Relaxed structures from a DFT study of BF adsorbed on Mo(321) precovered with 23.4 B per nm²

They can include metastable forms and reference structures, such as a clean host or a free molecule. Learned potentials proposed many of the starting structures, and made any amorphous part.

A slab (B27FMo66), relaxed in rev-vdW-DF2 with the first 30 atoms held:
94
Lattice="9.9571 0 0 -1.9914 11.1768 0 0 0 25" pbc="T T F"
Mo 0 0 6
Mo 7.966 1.863 6
Mo 5.974 3.726 6
Mo 3.983 5.588 6
Mo 1.991 7.451 6
Mo 0 9.314 6
Mo 2.987 0.532 6.841
Mo 0.996 2.395 6.841
Mo 8.961 4.258 6.841
Mo 6.97 6.121 6.841
Mo 4.978 7.983 6.841
Mo 2.987 9.846 6.841
Mo 5.974 1.065 7.683
Mo 3.983 2.927 7.683
Mo 1.991 4.79 7.683
Mo 0 6.653 7.683
Mo 7.966 8.516 7.683
Mo 5.974 10.379 7.683
Mo 8.961 1.597 8.525
Mo 6.97 3.46 8.525
Mo 4.978 5.322 8.525
Mo 2.987 7.185 8.525
Mo 0.996 9.048 8.525
Mo -0.996 10.911 8.525
Mo 3.983 0.266 9.366
Mo 1.991 2.129 9.366
Mo 0 3.992 9.366
Mo 7.966 5.854 9.366
Mo 5.974 7.717 9.366
Mo 3.983 9.58 9.366
Mo 6.975 0.799 10.218
Mo 4.998 2.643 10.196
Mo 2.983 4.495 10.172
Mo 0.99 6.376 10.204
Mo -0.968 8.24 10.217
Mo 6.982 10.122 10.204
Mo 6.008 5.039 11.005
Mo 3.982 6.93 10.973
Mo -0.002 1.326 11.065
Mo 7.964 3.19 11.09
Mo 2.022 8.789 11.068
Mo 0.027 10.618 11.078
Mo 7.02 7.458 11.845
Mo 3 1.819 11.863
Mo -0.991 5.557 11.94
Mo 5.022 9.347 11.895
Mo 3.014 11.142 11.938
Mo 0.999 3.681 12.048
Mo 2.054 6.03 12.604
Mo 4.028 4.229 12.668
Mo 8.006 0.446 12.795
Mo 5.969 2.335 12.79
Mo 0.148 7.848 12.807
Mo 8.066 9.78 12.759
Mo 4.948 6.792 13.343
Mo 0.866 1.155 13.599
Mo 6.743 4.916 13.597
Mo 0.899 10.424 13.615
Mo 8.67 2.976 13.697
Mo 2.932 8.485 13.7
B 0.861 3.318 14.303
Mo 3.562 1.886 14.395
Mo 7.8 7.405 14.353
Mo -0.281 5.329 14.492
Mo 5.756 9.197 14.485
Mo 3.633 11.113 14.524
B 5.101 3.513 14.699
B 1.498 6.852 14.736
B 7.329 10.891 14.738
B 7.18 1.541 14.771
Mo 2.612 4.589 14.782
B -0.53 8.958 14.8
B 4.857 5.131 14.89
B 3.175 6.678 15.033
B 6.8 3.158 15.094
B 8.863 1.294 15.245
B 5.594 2.026 15.225
B -0.035 7.378 15.215
B 1.125 8.577 15.152
B 7.86 9.394 15.223
B -0.942 10.609 15.159
B 7.749 0.06 15.253
B 5.906 6.468 15.444
B 1.69 2.386 15.507
B 0.032 2.456 15.524
B 7.98 4.227 15.484
B 2.121 0.671 15.558
B 4.461 7.653 15.557
B 3.672 0.055 15.677
B 7.552 5.75 15.667
B 3.905 9.224 15.684
B 2.286 9.697 15.7
B 4.321 6.05 16.261
F 4.074 5.692 17.542

A slab (B27FMo66), relaxed in rev-vdW-DF2 with the first 30 atoms held:
94
Lattice="9.9571 0 0 -1.9914 11.1768 0 0 0 25" pbc="T T F"
Mo 0 0 6
Mo 7.966 1.863 6
Mo 5.974 3.726 6
Mo 3.983 5.588 6
Mo 1.991 7.451 6
Mo 0 9.314 6
Mo 2.987 0.532 6.841
Mo 0.996 2.395 6.841
Mo 8.961 4.258 6.841
Mo 6.97 6.121 6.841
Mo 4.978 7.983 6.841
Mo 2.987 9.846 6.841
Mo 5.974 1.065 7.683
Mo 3.983 2.927 7.683
Mo 1.991 4.79 7.683
Mo 0 6.653 7.683
Mo 7.966 8.516 7.683
Mo 5.974 10.379 7.683
Mo 8.961 1.597 8.525
Mo 6.97 3.46 8.525
Mo 4.978 5.322 8.525
Mo 2.987 7.185 8.525
Mo 0.996 9.048 8.525
Mo -0.996 10.911 8.525
Mo 3.983 0.266 9.366
Mo 1.991 2.129 9.366
Mo 0 3.992 9.366
Mo 7.966 5.854 9.366
Mo 5.974 7.717 9.366
Mo 3.983 9.58 9.366
Mo 6.969 0.793 10.243
Mo 5 2.632 10.185
Mo 2.974 4.488 10.153
Mo 0.993 6.377 10.194
Mo -0.955 8.244 10.215
Mo 6.969 10.129 10.214
Mo 3.982 6.938 10.95
Mo 6.019 5.028 10.994
Mo -0.016 1.318 11.073
Mo 7.959 3.182 11.1
Mo 2.043 8.796 11.092
Mo 0.028 10.622 11.076
Mo 7.029 7.477 11.807
Mo 2.992 1.806 11.869
Mo -0.988 5.561 11.941
Mo 0.976 3.676 12.037
Mo 5.024 9.357 11.955
Mo 3.027 11.149 11.954
Mo 4.021 4.202 12.592
Mo 2.078 6.031 12.586
Mo 5.945 2.368 12.803
Mo 0.175 7.862 12.782
Mo 8.071 9.787 12.764
Mo 7.993 0.424 12.863
Mo 4.97 6.766 13.274
Mo 0.869 1.151 13.592
Mo 6.705 4.96 13.598
Mo 0.924 10.398 13.612
Mo 8.658 2.986 13.714
Mo 3.004 8.463 13.752
B 0.835 3.312 14.31
Mo 7.868 7.43 14.282
Mo 3.606 1.872 14.395
Mo -0.259 5.328 14.458
Mo 3.645 11.114 14.571
Mo 2.676 4.432 14.706
B 1.549 6.812 14.728
Mo 5.804 9.096 14.71
B 7.342 10.894 14.735
B 7.168 1.588 14.794
B 4.996 3.703 14.843
B -0.483 8.954 14.798
B 3.237 6.488 14.926
B 6.749 3.243 15.108
B 1.157 8.548 15.136
B -0.907 10.61 15.128
B 5.578 2.1 15.22
B 0.008 7.355 15.193
B 7.913 9.402 15.239
B 8.86 1.308 15.251
B 4.686 5.539 15.252
B 7.757 0.081 15.397
B 6.07 6.615 15.379
B 2.152 0.663 15.532
B 0.041 2.438 15.529
B 1.696 2.365 15.486
B 7.983 4.263 15.455
B 4.494 7.432 15.478
B 7.599 5.794 15.638
B 3.688 0.012 15.687
B 2.296 9.646 15.723
B 3.9 9.062 15.825
B 4.889 10.275 16.5
F 4.91 10.571 17.813

A slab (B27FMo66), relaxed in rev-vdW-DF2 with the first 30 atoms held:
94
Lattice="9.9571 0 0 -1.9914 11.1768 0 0 0 25" pbc="T T F"
Mo 0 0 6
Mo 7.966 1.863 6
Mo 5.974 3.726 6
Mo 3.983 5.588 6
Mo 1.991 7.451 6
Mo 0 9.314 6
Mo 2.987 0.532 6.841
Mo 0.996 2.395 6.841
Mo 8.961 4.258 6.841
Mo 6.97 6.121 6.841
Mo 4.978 7.983 6.841
Mo 2.987 9.846 6.841
Mo 5.974 1.065 7.683
Mo 3.983 2.927 7.683
Mo 1.991 4.79 7.683
Mo 0 6.653 7.683
Mo 7.966 8.516 7.683
Mo 5.974 10.379 7.683
Mo 8.961 1.597 8.525
Mo 6.97 3.46 8.525
Mo 4.978 5.322 8.525
Mo 2.987 7.185 8.525
Mo 0.996 9.048 8.525
Mo -0.996 10.911 8.525
Mo 3.983 0.266 9.366
Mo 1.991 2.129 9.366
Mo 0 3.992 9.366
Mo 7.966 5.854 9.366
Mo 5.974 7.717 9.366
Mo 3.983 9.58 9.366
Mo 2.977 4.484 10.146
Mo 6.974 0.799 10.235
Mo 5.009 2.625 10.184
Mo 0.986 6.376 10.181
Mo -0.974 8.249 10.226
Mo 6.98 10.127 10.216
Mo 3.977 6.936 10.941
Mo 6.002 5.034 10.988
Mo -0.003 1.318 11.071
Mo 7.96 3.184 11.103
Mo 2.03 8.803 11.081
Mo 0.037 10.619 11.086
Mo 3.02 1.803 11.875
Mo 8.942 5.576 11.927
Mo 7.018 7.479 11.86
Mo 5.038 9.347 11.924
Mo 0.995 3.649 12.004
Mo 3.036 11.148 11.976
Mo 2.06 6.043 12.537
Mo 4.026 4.207 12.588
Mo 8.005 0.461 12.842
Mo 5.975 2.389 12.823
Mo 0.146 7.849 12.779
Mo 8.069 9.758 12.784
Mo 4.889 6.735 13.303
Mo 0.882 1.133 13.579
Mo 6.713 4.999 13.599
Mo 8.677 3.033 13.745
Mo 2.963 8.45 13.704
Mo 0.933 10.375 13.651
B 0.906 3.262 14.274
Mo -0.047 5.277 14.329
Mo 3.627 1.894 14.412
Mo 7.892 7.357 14.461
Mo 5.786 9.138 14.543
Mo 3.668 11.15 14.582
Mo 2.723 4.484 14.71
B 1.599 6.815 14.72
B 7.195 1.615 14.836
B -0.474 8.922 14.824
B 7.349 10.876 14.761
B 5.037 3.705 14.852
B 6.827 3.307 15.104
B 3.251 6.527 15.104
B -0.906 10.592 15.145
B 8.888 1.304 15.238
B 5.626 2.154 15.249
B 4.686 5.47 15.245
B 0.025 7.28 15.23
B 1.174 8.523 15.164
B 7.91 9.376 15.237
B 7.769 0.077 15.254
B 5.901 6.711 15.347
B 8.062 4.508 15.429
B 2.158 0.657 15.524
B 0.097 2.408 15.503
B 1.735 2.364 15.498
B 4.422 7.624 15.497
B 3.704 0.048 15.671
B 3.906 9.206 15.691
B 2.301 9.681 15.688
B 7.168 5.837 15.849
B 8.832 5.97 16.239
F -0.682 6.101 17.517

A slab (B27FMo66), relaxed in rev-vdW-DF2 with the first 30 atoms held:
94
Lattice="9.9571 0 0 -1.9914 11.1768 0 0 0 25" pbc="T T F"
Mo 0 0 6
Mo 7.966 1.863 6
Mo 5.974 3.726 6
Mo 3.983 5.588 6
Mo 1.991 7.451 6
Mo 0 9.314 6
Mo 2.987 0.532 6.841
Mo 0.996 2.395 6.841
Mo 8.961 4.258 6.841
Mo 6.97 6.121 6.841
Mo 4.978 7.983 6.841
Mo 2.987 9.846 6.841
Mo 5.974 1.065 7.683
Mo 3.983 2.927 7.683
Mo 1.991 4.79 7.683
Mo 0 6.653 7.683
Mo 7.966 8.516 7.683
Mo 5.974 10.379 7.683
Mo 8.961 1.597 8.525
Mo 6.97 3.46 8.525
Mo 4.978 5.322 8.525
Mo 2.987 7.185 8.525
Mo 0.996 9.048 8.525
Mo -0.996 10.911 8.525
Mo 3.983 0.266 9.366
Mo 1.991 2.129 9.366
Mo 0 3.992 9.366
Mo 7.966 5.854 9.366
Mo 5.974 7.717 9.366
Mo 3.983 9.58 9.366
Mo 2.982 4.484 10.136
Mo 6.97 0.788 10.237
Mo 5.003 2.619 10.184
Mo 0.994 6.384 10.185
Mo -0.976 8.258 10.236
Mo 6.974 10.135 10.215
Mo 5.993 5.045 10.981
Mo 3.989 6.937 10.972
Mo -0.003 1.315 11.079
Mo 7.972 3.172 11.063
Mo 2.02 8.806 11.087
Mo 0.035 10.62 11.098
Mo 7.012 7.499 11.841
Mo 3.024 1.793 11.885
Mo -0.995 5.59 11.896
Mo 5.031 9.326 11.947
Mo 1.014 3.646 11.98
Mo 3.037 11.147 11.996
Mo 2.074 6.055 12.531
Mo 4.027 4.205 12.582
Mo 5.982 2.378 12.801
Mo 0.145 7.854 12.806
Mo 8.061 9.743 12.815
Mo 8.004 0.483 12.85
Mo 6.793 4.947 13.416
Mo 4.906 6.674 13.41
Mo 0.866 1.144 13.592
Mo 8.713 3.084 13.692
Mo 2.937 8.485 13.716
Mo 0.905 10.393 13.679
B 1.016 3.281 14.255
Mo -0.001 5.259 14.331
Mo 7.793 7.32 14.439
Mo 3.63 1.942 14.46
Mo 5.738 9.194 14.532
Mo 5.658 0.022 14.633
B 1.539 6.892 14.646
B 5.063 3.745 14.745
Mo 2.837 4.552 14.747
B 7.215 1.705 14.847
B -0.535 8.915 14.82
B 7.33 10.903 14.784
B 6.822 3.467 15.135
B 3.144 6.654 15.067
B 8.904 1.368 15.211
B 5.654 2.232 15.226
B 1.103 8.54 15.183
B 7.856 9.362 15.215
B -0.94 10.587 15.154
B 7.767 0.154 15.261
B 8.046 4.67 15.437
B 5.927 6.662 15.414
B -0.017 7.255 15.379
B 2.139 0.66 15.538
B 1.741 2.368 15.525
B 0.107 2.5 15.468
B 4.408 7.634 15.525
B 4.479 5.84 15.612
B 3.687 0.074 15.684
B 3.874 9.22 15.682
B 2.261 9.7 15.671
B 8.847 6.052 15.982
B 7.223 6.199 16.501
F 6.954 6.208 17.818

A slab (B27FMo66), relaxed in rev-vdW-DF2 with the first 30 atoms held:
94
Lattice="9.9571 0 0 -1.9914 11.1768 0 0 0 25" pbc="T T F"
Mo 0 0 6
Mo 7.966 1.863 6
Mo 5.974 3.726 6
Mo 3.983 5.588 6
Mo 1.991 7.451 6
Mo 0 9.314 6
Mo 2.987 0.532 6.841
Mo 0.996 2.395 6.841
Mo 8.961 4.258 6.841
Mo 6.97 6.121 6.841
Mo 4.978 7.983 6.841
Mo 2.987 9.846 6.841
Mo 5.974 1.065 7.683
Mo 3.983 2.927 7.683
Mo 1.991 4.79 7.683
Mo 0 6.653 7.683
Mo 7.966 8.516 7.683
Mo 5.974 10.379 7.683
Mo 8.961 1.597 8.525
Mo 6.97 3.46 8.525
Mo 4.978 5.322 8.525
Mo 2.987 7.185 8.525
Mo 0.996 9.048 8.525
Mo -0.996 10.911 8.525
Mo 3.983 0.266 9.366
Mo 1.991 2.129 9.366
Mo 0 3.992 9.366
Mo 7.966 5.854 9.366
Mo 5.974 7.717 9.366
Mo 3.983 9.58 9.366
Mo 6.972 0.792 10.226
Mo 5.002 2.635 10.188
Mo 2.977 4.488 10.155
Mo 0.992 6.377 10.192
Mo -0.963 8.245 10.217
Mo 6.976 10.133 10.209
Mo 6.017 5.019 11.016
Mo 3.984 6.926 10.956
Mo -0.003 1.321 11.086
Mo 7.961 3.187 11.08
Mo 2.04 8.789 11.078
Mo 0.025 10.63 11.081
Mo 7.016 7.474 11.83
Mo 2.987 1.808 11.872
Mo 8.955 5.581 11.943
Mo 5.033 9.348 11.924
Mo 0.986 3.677 12.031
Mo 3.025 11.153 11.952
Mo 4.024 4.207 12.607
Mo 2.062 6.022 12.585
Mo 7.984 0.472 12.825
Mo 5.924 2.364 12.799
Mo 0.164 7.872 12.766
Mo 8.071 9.782 12.763
Mo 4.94 6.74 13.299
Mo 8.643 3.022 13.614
Mo 0.928 10.41 13.617
Mo 0.823 1.198 13.696
Mo 6.712 4.962 13.714
Mo 2.954 8.475 13.662
B 0.833 3.371 14.313
Mo 7.881 7.431 14.317
Mo 3.593 1.895 14.406
Mo -0.251 5.35 14.432
Mo 5.766 9.136 14.54
Mo 3.652 11.104 14.558
Mo 2.691 4.487 14.725
B 1.558 6.817 14.741
B 7.316 10.863 14.721
B 7.162 1.587 14.804
B -0.483 8.968 14.791
B 4.998 3.697 14.861
B 3.246 6.555 14.993
B 8.849 1.29 15.085
B 1.171 8.565 15.131
B -0.915 10.611 15.143
B 7.736 0.062 15.242
B 5.575 2.089 15.22
B 6.76 3.23 15.167
B 0.021 7.375 15.194
B 7.899 9.397 15.217
B 4.68 5.585 15.31
B 6.064 6.645 15.378
B 1.717 2.397 15.456
B 4.519 7.499 15.547
B 2.144 0.679 15.565
B 0.01 2.46 15.586
B 3.684 0.03 15.69
B 7.963 4.257 15.723
B 7.586 5.826 15.657
B 3.9 9.093 15.7
B 2.318 9.668 15.704
B 9.115 3.451 16.689
F -0.578 3.662 17.966

A slab (B26Mo66), relaxed in rev-vdW-DF2 with the first 30 atoms held:
92
Lattice="9.9571 0 0 -1.9914 11.1768 0 0 0 25" pbc="T T F"
Mo 0 0 6
Mo 7.966 1.863 6
Mo 5.974 3.726 6
Mo 3.983 5.588 6
Mo 1.991 7.451 6
Mo 0 9.314 6
Mo 2.987 0.532 6.841
Mo 0.996 2.395 6.841
Mo 8.961 4.258 6.841
Mo 6.97 6.121 6.841
Mo 4.978 7.983 6.841
Mo 2.987 9.846 6.841
Mo 5.974 1.065 7.683
Mo 3.983 2.927 7.683
Mo 1.991 4.79 7.683
Mo 0 6.653 7.683
Mo 7.966 8.516 7.683
Mo 5.974 10.379 7.683
Mo 8.961 1.597 8.525
Mo 6.97 3.46 8.525
Mo 4.978 5.322 8.525
Mo 2.987 7.185 8.525
Mo 0.996 9.048 8.525
Mo -0.996 10.911 8.525
Mo 3.983 0.266 9.366
Mo 1.991 2.129 9.366
Mo 0 3.992 9.366
Mo 7.966 5.854 9.366
Mo 5.974 7.717 9.366
Mo 3.983 9.58 9.366
Mo 6.972 0.797 10.23
Mo 5.002 2.63 10.183
Mo 2.973 4.487 10.152
Mo 0.992 6.375 10.194
Mo -0.962 8.243 10.221
Mo 6.979 10.131 10.209
Mo 6.012 5.03 11.001
Mo 3.981 6.926 10.962
Mo -0.005 1.321 11.068
Mo 7.954 3.186 11.102
Mo 2.042 8.794 11.079
Mo 0.036 10.623 11.077
Mo 7.016 7.477 11.83
Mo 3 1.805 11.87
Mo 8.956 5.56 11.949
Mo 5.04 9.344 11.926
Mo 0.969 3.674 12.035
Mo 3.034 11.152 11.958
Mo 4.016 4.201 12.591
Mo 2.053 6.022 12.58
Mo 7.996 0.462 12.829
Mo 5.947 2.373 12.822
Mo 0.162 7.865 12.773
Mo 8.078 9.8 12.767
Mo 4.929 6.737 13.317
Mo 0.877 1.162 13.592
Mo 6.706 4.965 13.612
Mo 0.939 10.405 13.631
Mo 8.659 2.998 13.723
Mo 2.962 8.465 13.676
B 0.856 3.327 14.316
Mo 7.886 7.426 14.302
Mo 3.592 1.903 14.407
Mo -0.253 5.337 14.467
Mo 5.777 9.132 14.547
Mo 3.667 11.108 14.56
Mo 2.708 4.494 14.725
B 1.568 6.817 14.742
B 7.158 1.581 14.821
B -0.478 8.962 14.798
B 7.334 10.891 14.75
B 4.996 3.708 14.863
B 3.251 6.556 15.044
B 6.743 3.245 15.123
B 1.177 8.56 15.15
B -0.914 10.614 15.143
B 5.567 2.101 15.232
B 0.026 7.37 15.199
B 7.904 9.398 15.215
B 7.751 0.067 15.264
B 8.86 1.301 15.253
B 4.679 5.589 15.345
B 6.082 6.618 15.382
B 2.153 0.668 15.539
B 0.043 2.442 15.525
B 1.696 2.38 15.503
B 7.985 4.26 15.472
B 7.617 5.794 15.648
B 4.531 7.505 15.552
B 3.705 0.04 15.681
B 3.908 9.102 15.704
B 2.324 9.671 15.71
